Relaxed structures from a DFT study of the fcc Cu(111) / 3 B atoms per nm² / fcc Cu(111) junction

They can include metastable forms and reference structures, such as a clean host or a free molecule. Learned potentials proposed many of the starting structures, and made any amorphous part.

The stack (B2Cu118), relaxed in r2SCAN under constraints:
120
Lattice="8.7585 0 0 -4.3793 7.5851 0 0 0 32" pbc="T T F"
Cu 2.92 0 6.5
Cu 7.299 0 6.5
Cu 0.73 1.264 6.5
Cu 5.109 1.264 6.5
Cu -1.46 2.528 6.5
Cu 2.92 2.528 6.5
Cu 0.73 3.793 6.5
Cu 5.109 3.793 6.5
Cu -1.46 5.057 6.5
Cu 2.92 5.057 6.5
Cu -3.649 6.321 6.5
Cu 0.73 6.321 6.5
Cu 1.46 0 8.564
Cu 5.839 0 8.564
Cu -0.73 1.264 8.564
Cu 3.649 1.264 8.564
Cu 1.46 2.528 8.564
Cu 5.839 2.528 8.564
Cu -0.73 3.793 8.564
Cu 3.649 3.793 8.564
Cu -2.92 5.057 8.564
Cu 1.46 5.057 8.564
Cu -0.73 6.321 8.564
Cu 3.649 6.321 8.564
Cu -0.001 0.001 10.64
Cu 4.378 0.001 10.623
Cu 2.182 1.267 10.625
Cu 6.573 1.259 10.628
Cu 0.002 2.522 10.618
Cu 4.388 2.527 10.618
Cu -2.182 3.785 10.614
Cu 2.201 3.796 10.61
Cu 0.005 5.062 10.602
Cu 4.388 5.058 10.62
Cu -2.192 6.328 10.617
Cu 2.198 6.328 10.631
Cu 0.743 3.794 12.631
Cu -1.459 5.066 12.646
Cu 2.912 0.011 12.684
Cu 7.31 0.019 12.741
Cu 0.722 1.26 12.723
Cu 5.114 1.253 12.683
Cu -1.451 2.513 12.697
Cu 2.935 2.528 12.669
Cu 5.128 3.788 12.676
Cu 2.938 5.062 12.681
Cu -3.645 6.318 12.694
Cu 0.734 6.316 12.679
Cu 1.497 2.523 14.709
Cu 5.824 2.493 14.74
Cu -0.723 3.842 14.654
Cu 3.675 3.775 14.729
Cu 1.481 5.044 14.712
Cu -0.753 6.341 14.719
Cu 3.629 1.257 14.755
Cu 5.849 5.026 14.753
Cu 3.663 6.324 14.77
Cu -2.915 7.571 14.784
Cu 1.448 7.561 14.765
Cu -0.688 1.344 14.946
B 0.26 3.053 16.321
Cu -0.015 5.088 16.747
Cu 4.351 2.462 16.803
Cu -2.033 3.609 16.803
Cu 2.203 3.714 16.756
Cu 4.404 4.947 16.807
Cu -2.23 6.234 16.811
Cu 2.178 6.231 16.808
Cu -0.12 7.556 16.807
Cu 6.444 1.119 16.863
Cu 4.366 7.475 16.858
B -0.431 1.916 17.278
Cu 0.595 3.581 18.671
Cu 2.847 2.393 18.835
Cu 2.836 4.904 18.848
Cu 0.66 1.105 18.897
Cu 4.989 1.131 18.892
Cu 5.052 3.661 18.857
Cu -1.526 4.947 18.871
Cu 0.654 6.197 18.852
Cu 5.047 6.174 18.883
Cu 2.848 7.435 18.9
Cu -1.555 7.469 18.86
Cu 7.168 2.362 18.952
Cu 3.549 1.127 20.929
Cu 1.372 2.402 20.895
Cu -0.801 3.657 20.915
Cu 3.564 3.654 20.921
Cu 1.362 4.9 20.884
Cu 5.76 4.907 20.932
Cu -0.806 6.184 20.93
Cu 3.564 6.169 20.93
Cu -2.999 7.439 20.937
Cu 1.377 7.446 20.931
Cu 7.946 1.119 20.968
Cu 5.741 2.388 20.956
Cu 2.11 1.122 22.983
Cu 6.489 1.122 22.983
Cu -0.08 2.386 22.983
Cu 4.299 2.386 22.983
Cu 2.11 3.651 22.983
Cu 6.489 3.651 22.983
Cu -0.08 4.915 22.983
Cu 4.299 4.915 22.983
Cu -2.27 6.179 22.983
Cu 2.11 6.179 22.983
Cu -0.08 7.443 22.983
Cu 4.299 7.443 22.983
Cu 0.65 1.122 25.048
Cu 5.029 1.122 25.048
Cu 2.84 2.386 25.048
Cu 7.219 2.386 25.048
Cu 0.65 3.651 25.048
Cu 5.029 3.651 25.048
Cu -1.54 4.915 25.048
Cu 2.84 4.915 25.048
Cu 0.65 6.179 25.048
Cu 5.029 6.179 25.048
Cu -1.54 7.443 25.048
Cu 2.84 7.443 25.048

The stack (B2Cu120), relaxed in r2SCAN under constraints:
122
Lattice="8.7585 0 0 -4.3793 7.5851 0 0 0 32" pbc="T T F"
Cu 2.92 0 6.5
Cu 7.299 0 6.5
Cu 0.73 1.264 6.5
Cu 5.109 1.264 6.5
Cu -1.46 2.528 6.5
Cu 2.92 2.528 6.5
Cu 0.73 3.793 6.5
Cu 5.109 3.793 6.5
Cu -1.46 5.057 6.5
Cu 2.92 5.057 6.5
Cu -3.649 6.321 6.5
Cu 0.73 6.321 6.5
Cu 1.46 0 8.564
Cu 5.839 0 8.564
Cu -0.73 1.264 8.564
Cu 3.649 1.264 8.564
Cu 1.46 2.528 8.564
Cu 5.839 2.528 8.564
Cu -0.73 3.793 8.564
Cu 3.649 3.793 8.564
Cu -2.92 5.057 8.564
Cu 1.46 5.057 8.564
Cu -0.73 6.321 8.564
Cu 3.649 6.321 8.564
Cu 4.376 0.019 10.64
Cu 2.199 1.26 10.607
Cu 0.001 2.53 10.606
Cu 4.411 2.531 10.615
Cu -2.163 3.794 10.637
Cu 2.198 3.797 10.599
Cu 4.395 5.045 10.626
Cu -0.005 5.081 10.614
Cu 2.18 6.324 10.626
Cu 4.359 7.541 10.594
Cu 6.582 1.264 10.655
Cu -2.187 6.326 10.655
Cu 0.68 1.161 12.56
Cu 2.969 2.541 12.619
Cu 0.73 3.835 12.615
Cu 5.122 1.283 12.739
Cu -1.42 2.526 12.75
Cu 5.172 3.794 12.692
Cu -1.436 5.071 12.738
Cu 2.939 5.076 12.662
Cu 5.118 6.291 12.733
Cu 0.717 6.363 12.696
Cu 2.902 7.57 12.734
Cu 2.913 0.025 12.75
Cu 1.355 2.347 14.405
Cu 3.75 3.88 14.696
Cu 1.499 5.164 14.709
Cu 5.819 0.044 14.827
Cu 3.639 1.306 14.843
Cu 5.87 2.553 14.832
Cu -0.687 3.798 14.841
Cu -2.858 5.063 14.826
Cu -0.713 6.356 14.835
Cu 3.672 6.352 14.819
Cu -2.921 7.538 14.848
Cu 7.992 1.233 14.851
B 2.598 2.773 15.901
B 1.086 3.61 15.919
Cu 4.436 5.081 16.924
Cu 2.176 6.383 16.926
Cu 4.364 0.001 16.958
Cu 6.527 1.267 16.956
Cu 4.363 2.556 16.977
Cu 6.569 3.787 16.96
Cu 0.024 5.056 16.975
Cu -2.172 6.297 16.955
Cu 4.356 7.553 16.969
Cu 2.148 1.181 17.057
Cu -0.079 2.451 17.072
Cu 2.311 4.008 17.431
Cu 3.612 6.26 19.04
Cu 5.814 0.008 19.058
Cu 8.011 1.214 19.091
Cu 3.642 1.269 19.088
Cu 5.864 2.516 19.054
Cu -0.729 3.793 19.094
Cu -2.903 5.045 19.057
Cu -0.757 6.338 19.056
Cu -2.958 7.554 19.086
Cu 1.441 2.502 19.17
Cu 3.744 3.778 19.235
Cu 1.395 5.131 19.237
Cu 5.088 6.299 21.143
Cu 2.899 7.563 21.145
Cu 2.895 0 21.153
Cu 0.707 1.239 21.181
Cu 5.101 1.27 21.15
Cu 2.909 2.515 21.197
Cu 7.298 2.514 21.155
Cu 0.711 3.783 21.198
Cu 5.143 3.783 21.2
Cu -1.464 5.06 21.153
Cu 2.907 5.05 21.201
Cu 0.692 6.352 21.2
Cu 2.172 1.259 23.232
Cu 6.551 1.259 23.232
Cu -0.018 2.523 23.232
Cu 4.361 2.523 23.232
Cu 2.172 3.787 23.232
Cu 6.551 3.787 23.232
Cu -0.018 5.051 23.232
Cu 4.361 5.051 23.232
Cu -2.208 6.315 23.232
Cu 2.172 6.315 23.232
Cu -0.018 7.58 23.232
Cu 4.361 7.58 23.232
Cu 3.631 1.259 25.296
Cu 8.011 1.259 25.296
Cu 1.442 2.523 25.296
Cu 5.821 2.523 25.296
Cu -0.748 3.787 25.296
Cu 3.631 3.787 25.296
Cu 1.442 5.051 25.296
Cu 5.821 5.051 25.296
Cu -0.748 6.315 25.296
Cu 3.631 6.315 25.296
Cu -2.937 7.58 25.296
Cu 1.442 7.58 25.296

The stack (B2Cu118), relaxed in r2SCAN under constraints:
120
Lattice="8.7585 0 0 -4.3793 7.5851 0 0 0 32" pbc="T T F"
Cu 2.92 0 6.5
Cu 7.299 0 6.5
Cu 0.73 1.264 6.5
Cu 5.109 1.264 6.5
Cu -1.46 2.528 6.5
Cu 2.92 2.528 6.5
Cu 0.73 3.793 6.5
Cu 5.109 3.793 6.5
Cu -1.46 5.057 6.5
Cu 2.92 5.057 6.5
Cu -3.649 6.321 6.5
Cu 0.73 6.321 6.5
Cu 1.46 0 8.564
Cu 5.839 0 8.564
Cu -0.73 1.264 8.564
Cu 3.649 1.264 8.564
Cu 1.46 2.528 8.564
Cu 5.839 2.528 8.564
Cu -0.73 3.793 8.564
Cu 3.649 3.793 8.564
Cu -2.92 5.057 8.564
Cu 1.46 5.057 8.564
Cu -0.73 6.321 8.564
Cu 3.649 6.321 8.564
Cu 0 0.014 10.616
Cu 2.203 1.265 10.629
Cu 6.569 1.258 10.602
Cu 0.014 2.539 10.639
Cu 4.377 2.525 10.612
Cu -2.189 3.795 10.581
Cu 0.014 5.047 10.642
Cu 4.377 5.062 10.615
Cu -2.19 6.334 10.603
Cu 2.199 6.321 10.627
Cu 0.002 7.572 10.62
Cu 2.174 3.793 10.667
Cu 7.273 2.523 12.625
Cu 5.1 3.789 12.635
Cu -1.49 5.077 12.619
Cu 7.323 0.032 12.693
Cu 5.109 1.241 12.658
Cu 0.772 1.264 12.683
Cu 2.935 2.526 12.705
Cu 2.932 5.063 12.703
Cu 0.766 6.319 12.693
Cu -3.653 6.352 12.656
Cu -1.429 7.556 12.705
Cu 0.661 3.79 12.869
B -1.327 3.827 14.301
Cu 5.837 2.505 14.693
Cu 3.726 3.793 14.745
Cu 5.817 5.088 14.68
Cu 3.729 6.406 14.749
Cu 3.727 1.172 14.755
Cu -0.646 1.444 14.751
Cu 1.621 2.492 14.817
Cu 1.616 5.082 14.811
Cu -0.678 6.113 14.792
Cu -2.832 7.567 14.761
Cu 1.528 7.581 14.752
B 0.008 3.794 15.252
Cu -1.938 3.82 16.611
Cu 0.156 0.009 16.801
Cu 2.356 1.179 16.837
Cu 6.694 1.264 16.806
Cu 4.527 2.512 16.787
Cu 4.56 5.071 16.781
Cu 2.367 6.346 16.84
Cu 0.122 7.528 16.805
Cu 0.206 2.499 16.892
Cu 2.377 3.779 16.853
Cu 0.219 5.064 16.899
Cu -1.306 2.543 18.845
Cu 5.298 3.79 18.796
Cu -1.308 5.053 18.819
Cu -3.468 6.316 18.825
Cu 7.476 0.013 18.875
Cu 0.907 1.241 18.895
Cu 5.263 1.252 18.859
Cu 3.087 2.505 18.872
Cu 0.905 3.789 18.927
Cu 3.104 5.055 18.87
Cu 0.903 6.324 18.898
Cu -1.295 7.547 18.861
Cu 6.016 0.001 20.934
Cu -0.562 1.272 20.93
Cu 3.821 1.252 20.929
Cu 1.635 2.52 20.944
Cu 6.003 2.525 20.913
Cu -0.567 3.79 20.934
Cu 3.83 3.783 20.913
Cu -2.752 5.048 20.9
Cu 1.644 5.056 20.944
Cu -0.562 6.305 20.924
Cu 3.826 6.32 20.924
Cu -2.747 7.57 20.927
Cu 2.367 1.26 22.982
Cu 6.746 1.26 22.982
Cu 0.177 2.524 22.982
Cu 4.557 2.524 22.982
Cu -2.012 3.788 22.982
Cu 2.367 3.788 22.982
Cu 0.177 5.053 22.982
Cu 4.557 5.053 22.982
Cu -2.012 6.317 22.982
Cu 2.367 6.317 22.982
Cu -4.202 7.581 22.982
Cu 0.177 7.581 22.982
Cu 0.907 1.26 25.046
Cu 5.286 1.26 25.046
Cu -1.282 2.524 25.046
Cu 3.097 2.524 25.046
Cu 0.907 3.788 25.046
Cu 5.286 3.788 25.046
Cu -1.282 5.053 25.046
Cu 3.097 5.053 25.046
Cu -3.472 6.317 25.046
Cu 0.907 6.317 25.046
Cu -1.282 7.581 25.046
Cu 3.097 7.581 25.046

The stack (B2Cu120), relaxed in r2SCAN under constraints:
122
Lattice="8.7585 0 0 -4.3793 7.5851 0 0 0 32" pbc="T T F"
Cu 2.92 0 6.5
Cu 7.299 0 6.5
Cu 0.73 1.264 6.5
Cu 5.109 1.264 6.5
Cu -1.46 2.528 6.5
Cu 2.92 2.528 6.5
Cu 0.73 3.793 6.5
Cu 5.109 3.793 6.5
Cu -1.46 5.057 6.5
Cu 2.92 5.057 6.5
Cu -3.649 6.321 6.5
Cu 0.73 6.321 6.5
Cu 1.46 0 8.564
Cu 5.839 0 8.564
Cu -0.73 1.264 8.564
Cu 3.649 1.264 8.564
Cu 1.46 2.528 8.564
Cu 5.839 2.528 8.564
Cu -0.73 3.793 8.564
Cu 3.649 3.793 8.564
Cu -2.92 5.057 8.564
Cu 1.46 5.057 8.564
Cu -0.73 6.321 8.564
Cu 3.649 6.321 8.564
Cu 4.393 0.001 10.625
Cu 2.198 1.265 10.612
Cu 6.578 1.265 10.618
Cu 0.003 2.532 10.611
Cu 4.393 2.528 10.625
Cu -2.188 3.801 10.626
Cu 2.193 3.79 10.619
Cu 4.379 5.05 10.626
Cu 0 5.065 10.626
Cu -2.187 6.324 10.619
Cu 2.191 6.313 10.626
Cu -4.376 7.582 10.611
Cu 0.739 1.265 12.645
Cu 2.944 0.003 12.674
Cu 5.142 1.265 12.695
Cu -1.455 2.543 12.673
Cu 2.944 2.527 12.674
Cu 0.731 3.804 12.674
Cu 5.118 3.793 12.707
Cu 2.918 5.038 12.699
Cu -1.461 5.077 12.699
Cu 0.739 6.322 12.707
Cu 5.11 6.311 12.674
Cu 2.924 7.572 12.673
Cu 3.721 1.266 14.74
Cu 8 1.265 14.699
Cu 1.489 2.56 14.699
Cu -0.749 3.843 14.743
Cu 3.629 6.273 14.743
Cu -2.891 7.557 14.699
Cu 5.87 2.543 14.78
Cu 3.658 3.769 14.783
Cu 1.447 5.045 14.78
Cu 5.826 5.071 14.78
Cu -0.721 6.347 14.783
Cu 1.491 7.573 14.781
B 0.74 1.266 16.035
Cu 4.515 0 16.887
Cu 2.549 1.267 16.876
Cu 6.628 1.266 16.884
Cu 4.515 2.533 16.887
Cu -0.176 2.827 16.887
Cu 2.162 3.742 16.887
Cu -2.251 3.909 16.886
Cu 4.32 4.95 16.888
Cu -0.06 5.168 16.888
Cu 2.128 6.209 16.886
Cu -2.218 6.377 16.887
Cu 4.203 7.291 16.885
B 0.744 1.265 17.729
Cu 3.713 1.267 19.026
Cu 5.867 2.542 18.994
Cu -0.751 3.844 19.03
Cu 3.658 3.773 18.993
Cu 1.447 5.047 18.994
Cu 5.826 5.071 18.994
Cu -0.722 6.346 18.993
Cu 3.629 6.274 19.03
Cu 1.488 7.576 18.994
Cu 8.001 1.267 19.064
Cu 1.487 2.562 19.068
Cu -2.892 7.556 19.069
Cu 2.936 0.005 21.095
Cu 0.733 1.267 21.115
Cu 5.129 1.267 21.075
Cu -1.463 2.543 21.093
Cu 2.936 2.529 21.094
Cu 0.726 3.806 21.095
Cu 5.112 3.795 21.068
Cu 2.913 5.043 21.075
Cu -1.466 5.076 21.075
Cu 0.733 6.324 21.068
Cu 5.105 6.313 21.095
Cu 2.916 7.576 21.093
Cu 4.375 0.003 23.143
Cu 8.754 0.003 23.143
Cu 2.185 1.267 23.143
Cu 6.565 1.267 23.143
Cu -0.004 2.532 23.143
Cu 4.375 2.532 23.143
Cu 2.185 3.796 23.143
Cu 6.565 3.796 23.143
Cu -0.004 5.06 23.143
Cu 4.375 5.06 23.143
Cu -2.194 6.324 23.143
Cu 2.185 6.324 23.143
Cu 1.455 0.003 25.207
Cu 5.835 0.003 25.207
Cu 3.645 1.267 25.207
Cu 8.024 1.267 25.207
Cu 1.456 2.532 25.207
Cu 5.835 2.532 25.207
Cu -0.734 3.796 25.207
Cu 3.645 3.796 25.207
Cu 1.456 5.06 25.207
Cu 5.835 5.06 25.207
Cu -0.734 6.324 25.207
Cu 3.645 6.324 25.207

The stack (B2Cu120), relaxed in r2SCAN under constraints:
122
Lattice="8.7585 0 0 -4.3793 7.5851 0 0 0 32" pbc="T T F"
Cu 2.92 0 6.5
Cu 7.299 0 6.5
Cu 0.73 1.264 6.5
Cu 5.109 1.264 6.5
Cu -1.46 2.528 6.5
Cu 2.92 2.528 6.5
Cu 0.73 3.793 6.5
Cu 5.109 3.793 6.5
Cu -1.46 5.057 6.5
Cu 2.92 5.057 6.5
Cu -3.649 6.321 6.5
Cu 0.73 6.321 6.5
Cu 1.46 0 8.564
Cu 5.839 0 8.564
Cu -0.73 1.264 8.564
Cu 3.649 1.264 8.564
Cu 1.46 2.528 8.564
Cu 5.839 2.528 8.564
Cu -0.73 3.793 8.564
Cu 3.649 3.793 8.564
Cu -2.92 5.057 8.564
Cu 1.46 5.057 8.564
Cu -0.73 6.321 8.564
Cu 3.649 6.321 8.564
Cu 4.391 0.009 10.642
Cu 6.549 1.299 10.598
Cu -0.004 2.513 10.649
Cu 4.372 2.534 10.642
Cu -2.181 3.803 10.644
Cu 2.184 3.775 10.614
Cu 0.014 5.05 10.641
Cu 4.386 5.05 10.6
Cu -2.143 6.317 10.599
Cu 2.187 6.318 10.6
Cu -4.375 7.584 10.597
Cu 2.185 1.248 10.65
Cu 7.253 0.077 12.568
Cu 2.917 5.038 12.628
Cu -3.547 6.315 12.572
Cu 5.099 1.286 12.74
Cu 2.895 2.502 12.705
Cu 7.289 2.543 12.736
Cu 0.727 3.752 12.704
Cu 5.119 3.802 12.705
Cu -1.425 5.053 12.742
Cu 0.744 6.329 12.703
Cu -1.429 7.58 12.736
Cu 0.709 1.215 12.751
Cu 3.776 6.535 14.386
Cu 3.625 3.708 14.726
Cu 1.396 4.989 14.721
Cu 5.874 0.002 14.826
Cu 3.681 1.245 14.834
Cu 1.45 2.508 14.823
Cu 5.839 2.534 14.838
Cu -0.761 3.806 14.834
Cu -2.932 5.087 14.823
Cu -0.721 6.322 14.837
Cu 1.527 0.035 14.86
Cu -0.728 1.335 14.86
B 4.055 5.28 15.904
B 2.544 6.139 15.896
Cu 2.948 2.499 16.939
Cu 0.694 3.799 16.939
Cu 2.981 0.028 16.966
Cu 0.77 1.326 16.977
Cu 5.14 1.3 16.962
Cu -1.461 2.589 16.966
Cu 5.105 3.832 16.974
Cu -1.438 5.097 16.963
Cu 0.772 6.332 16.977
Cu 7.353 0.126 17.073
Cu -3.555 6.43 17.078
Cu 2.823 4.884 17.413
Cu 1.511 2.619 19.049
Cu 5.86 0.032 19.094
Cu 1.493 0.082 19.096
Cu -0.675 1.332 19.095
Cu 3.69 1.291 19.064
Cu 5.879 2.548 19.06
Cu -0.73 3.839 19.064
Cu -2.904 5.09 19.097
Cu -0.734 6.366 19.057
Cu 3.725 3.756 19.232
Cu 1.388 5.104 19.228
Cu 3.683 6.381 19.172
Cu 0.036 2.586 21.15
Cu 4.401 0.031 21.156
Cu 0.037 0.059 21.185
Cu 2.224 1.321 21.15
Cu 6.606 1.3 21.158
Cu 4.43 2.535 21.202
Cu -2.17 3.824 21.157
Cu 2.216 3.835 21.203
Cu -0.016 5.101 21.2
Cu 4.412 5.101 21.2
Cu -2.173 6.369 21.158
Cu 2.214 6.369 21.199
Cu 2.95 0.041 23.235
Cu 7.33 0.041 23.235
Cu 0.761 1.305 23.235
Cu 5.14 1.305 23.235
Cu -1.429 2.57 23.235
Cu 2.95 2.57 23.235
Cu 0.761 3.834 23.235
Cu 5.14 3.834 23.235
Cu -1.429 5.098 23.235
Cu 2.95 5.098 23.235
Cu -3.618 6.362 23.235
Cu 0.761 6.362 23.235
Cu 1.491 0.041 25.3
Cu 5.87 0.041 25.3
Cu -0.699 1.305 25.3
Cu 3.68 1.305 25.3
Cu 1.491 2.57 25.3
Cu 5.87 2.57 25.3
Cu -0.699 3.834 25.3
Cu 3.68 3.834 25.3
Cu -2.889 5.098 25.3
Cu 1.491 5.098 25.3
Cu -0.699 6.362 25.3
Cu 3.68 6.362 25.3

The stack (B2Cu117), relaxed in r2SCAN under constraints:
119
Lattice="8.7585 0 0 -4.3793 7.5851 0 0 0 32" pbc="T T F"
Cu 2.92 0 6.5
Cu 7.299 0 6.5
Cu 0.73 1.264 6.5
Cu 5.109 1.264 6.5
Cu -1.46 2.528 6.5
Cu 2.92 2.528 6.5
Cu 0.73 3.793 6.5
Cu 5.109 3.793 6.5
Cu -1.46 5.057 6.5
Cu 2.92 5.057 6.5
Cu -3.649 6.321 6.5
Cu 0.73 6.321 6.5
Cu 1.46 0 8.564
Cu 5.839 0 8.564
Cu -0.73 1.264 8.564
Cu 3.649 1.264 8.564
Cu 1.46 2.528 8.564
Cu 5.839 2.528 8.564
Cu -0.73 3.793 8.564
Cu 3.649 3.793 8.564
Cu -2.92 5.057 8.564
Cu 1.46 5.057 8.564
Cu -0.73 6.321 8.564
Cu 3.649 6.321 8.564
Cu 0.009 -0.001 10.635
Cu 4.373 0.001 10.625
Cu 2.196 1.261 10.636
Cu 6.568 1.261 10.611
Cu 0.013 2.519 10.619
Cu 4.388 2.534 10.608
Cu -2.177 3.788 10.612
Cu 2.201 3.797 10.612
Cu 0.007 5.049 10.613
Cu 4.39 5.068 10.623
Cu -2.185 6.323 10.643
Cu 2.19 6.323 10.608
Cu 2.906 0.001 12.741
Cu 0.752 1.246 12.723
Cu 5.097 1.27 12.673
Cu -1.441 2.508 12.667
Cu 2.945 2.543 12.668
Cu 0.755 3.775 12.668
Cu 5.133 3.805 12.656
Cu -1.437 5.038 12.674
Cu 2.938 5.08 12.674
Cu -3.626 6.345 12.74
Cu 0.725 6.317 12.657
Cu 2.912 7.58 12.668
Cu 8.029 1.21 14.72
Cu 1.524 2.515 14.719
Cu 5.851 2.532 14.7
Cu -0.681 3.726 14.736
Cu 3.704 3.861 14.708
Cu -2.858 5.072 14.725
Cu 1.468 5.059 14.7
Cu -0.757 6.284 14.728
Cu 1.391 7.583 14.709
Cu 3.602 1.276 14.761
Cu 3.681 6.379 14.761
Cu 1.459 0.028 15.47
Cu 6.594 1.216 16.74
B 2.479 1.55 16.732
Cu 0.246 2.123 16.742
Cu 4.41 2.57 16.74
Cu -2.134 3.765 16.742
Cu 2.242 3.756 16.742
Cu 0.021 5.009 16.742
Cu 4.525 5.272 16.744
Cu 2.163 6.328 16.74
B 4.005 7.5 16.732
Cu -0.233 7.58 16.742
Cu 1.455 0.029 18.021
Cu 3.6 1.276 18.722
Cu -0.68 3.731 18.745
Cu 3.682 6.382 18.724
Cu 5.772 0 18.77
Cu 8.026 1.217 18.766
Cu 1.522 2.515 18.767
Cu 5.85 2.533 18.779
Cu 3.703 3.862 18.772
Cu -2.858 5.075 18.76
Cu 1.47 5.06 18.78
Cu -0.757 6.289 18.758
Cu 2.899 0.002 20.751
Cu 0.746 1.247 20.768
Cu 5.094 1.269 20.804
Cu -1.446 2.513 20.81
Cu 2.938 2.539 20.812
Cu 0.747 3.779 20.81
Cu 5.125 3.804 20.82
Cu -1.444 5.044 20.81
Cu 2.933 5.078 20.804
Cu -3.631 6.344 20.755
Cu 0.723 6.319 20.82
Cu 2.911 7.582 20.812
Cu 4.378 0 22.855
Cu 8.757 0 22.855
Cu 2.188 1.264 22.855
Cu 6.568 1.264 22.855
Cu -0.001 2.528 22.855
Cu 4.378 2.528 22.855
Cu 2.188 3.793 22.855
Cu 6.568 3.793 22.855
Cu -0.001 5.057 22.855
Cu 4.378 5.057 22.855
Cu -2.191 6.321 22.855
Cu 2.188 6.321 22.855
Cu 1.459 0 24.919
Cu 5.838 0 24.919
Cu 3.648 1.264 24.919
Cu 8.028 1.264 24.919
Cu 1.459 2.528 24.919
Cu 5.838 2.528 24.919
Cu -0.731 3.793 24.919
Cu 3.648 3.793 24.919
Cu 1.459 5.057 24.919
Cu 5.838 5.057 24.919
Cu -0.731 6.321 24.919
Cu 3.648 6.321 24.919

One of the parted halves (B2Cu71), relaxed in r2SCAN with the first 24 atoms held:
73
Lattice="8.7585 0 0 -4.3793 7.5851 0 0 0 32" pbc="T T F"
Cu -0.071 0.125 23.018
Cu 4.308 0.125 23.018
Cu 2.119 1.389 23.018
Cu 6.498 1.389 23.018
Cu -0.071 2.653 23.018
Cu 4.308 2.653 23.018
Cu -2.261 3.918 23.018
Cu 2.119 3.918 23.018
Cu -0.071 5.182 23.018
Cu 4.308 5.182 23.018
Cu -2.261 6.446 23.018
Cu 2.119 6.446 23.018
Cu 2.848 0.125 25.083
Cu 7.228 0.125 25.083
Cu 0.659 1.389 25.083
Cu 5.038 1.389 25.083
Cu -1.531 2.653 25.083
Cu 2.848 2.653 25.083
Cu 0.659 3.918 25.083
Cu 5.038 3.918 25.083
Cu -1.531 5.182 25.083
Cu 2.848 5.182 25.083
Cu -3.72 6.446 25.083
Cu 0.659 6.446 25.083
Cu 5.615 2.629 14.722
B -1.604 3.919 14.659
Cu 5.615 5.207 14.722
Cu 1.378 0.121 14.796
Cu 5.758 0.13 14.796
Cu 3.566 1.253 14.797
Cu -0.835 1.729 14.76
Cu 1.515 2.621 14.803
Cu 3.562 3.918 14.794
Cu 1.514 5.215 14.803
Cu -0.836 6.109 14.76
Cu 3.566 6.583 14.797
B -0.031 3.917 14.976
Cu 4.295 0.065 16.81
Cu -0.084 0.185 16.81
Cu 6.475 1.402 16.818
Cu 4.279 2.633 16.826
Cu -2.258 3.918 16.791
Cu 4.279 5.203 16.826
Cu -2.283 6.433 16.818
Cu 2.124 1.363 16.853
Cu -0.047 2.683 16.877
Cu 2.128 3.918 16.875
Cu -0.048 5.152 16.876
Cu 2.123 6.472 16.853
Cu 2.846 0.111 18.889
Cu 7.225 0.139 18.889
Cu 0.654 1.392 18.904
Cu 5.026 1.383 18.878
Cu 2.841 2.646 18.905
Cu 7.214 2.656 18.895
Cu 0.655 3.918 18.94
Cu 5.031 3.918 18.866
Cu -1.545 5.179 18.895
Cu 2.841 5.189 18.905
Cu 0.654 6.443 18.904
Cu 5.026 6.453 18.878
Cu 1.385 0.122 20.956
Cu 5.764 0.128 20.956
Cu 3.575 1.385 20.957
Cu 7.951 1.392 20.963
Cu 1.385 2.65 20.975
Cu 5.757 2.653 20.954
Cu -0.813 3.918 20.97
Cu 3.576 3.918 20.957
Cu 1.385 5.185 20.975
Cu 5.757 5.182 20.954
Cu -0.808 6.443 20.963
Cu 3.575 6.45 20.957

One of the parted halves (B2Cu47), relaxed in r2SCAN with the first 24 atoms held:
49
Lattice="8.7585 0 0 -4.3793 7.5851 0 0 0 32" pbc="T T F"
Cu 2.92 0 6.5
Cu 7.299 0 6.5
Cu 0.73 1.264 6.5
Cu 5.109 1.264 6.5
Cu -1.46 2.528 6.5
Cu 2.92 2.528 6.5
Cu 0.73 3.793 6.5
Cu 5.109 3.793 6.5
Cu -1.46 5.057 6.5
Cu 2.92 5.057 6.5
Cu -3.649 6.321 6.5
Cu 0.73 6.321 6.5
Cu 1.46 0 8.564
Cu 5.839 0 8.564
Cu -0.73 1.264 8.564
Cu 3.649 1.264 8.564
Cu 1.46 2.528 8.564
Cu 5.839 2.528 8.564
Cu -0.73 3.793 8.564
Cu 3.649 3.793 8.564
Cu -2.92 5.057 8.564
Cu 1.46 5.057 8.564
Cu -0.73 6.321 8.564
Cu 3.649 6.321 8.564
Cu 0.021 0.011 10.626
Cu 2.217 1.245 10.618
Cu 6.548 1.29 10.595
Cu 0.006 2.529 10.64
Cu 4.369 2.529 10.6
Cu 2.217 3.813 10.618
Cu 6.548 3.768 10.596
Cu 0.021 5.047 10.625
Cu 4.374 5.081 10.607
Cu -2.178 6.269 10.635
Cu 2.201 6.374 10.636
Cu -0.006 7.562 10.607
B 6.515 2.526 12.491
Cu 7.335 0.329 12.696
Cu 0.878 1.241 12.718
Cu 4.981 1.228 12.669
Cu 2.932 2.53 12.665
Cu 0.88 3.819 12.719
Cu 4.983 3.829 12.668
Cu -1.423 4.729 12.696
Cu 2.93 5.189 12.654
Cu -3.641 6.328 12.652
Cu 0.738 6.315 12.652
Cu -1.451 7.455 12.654
B -0.658 2.533 12.755
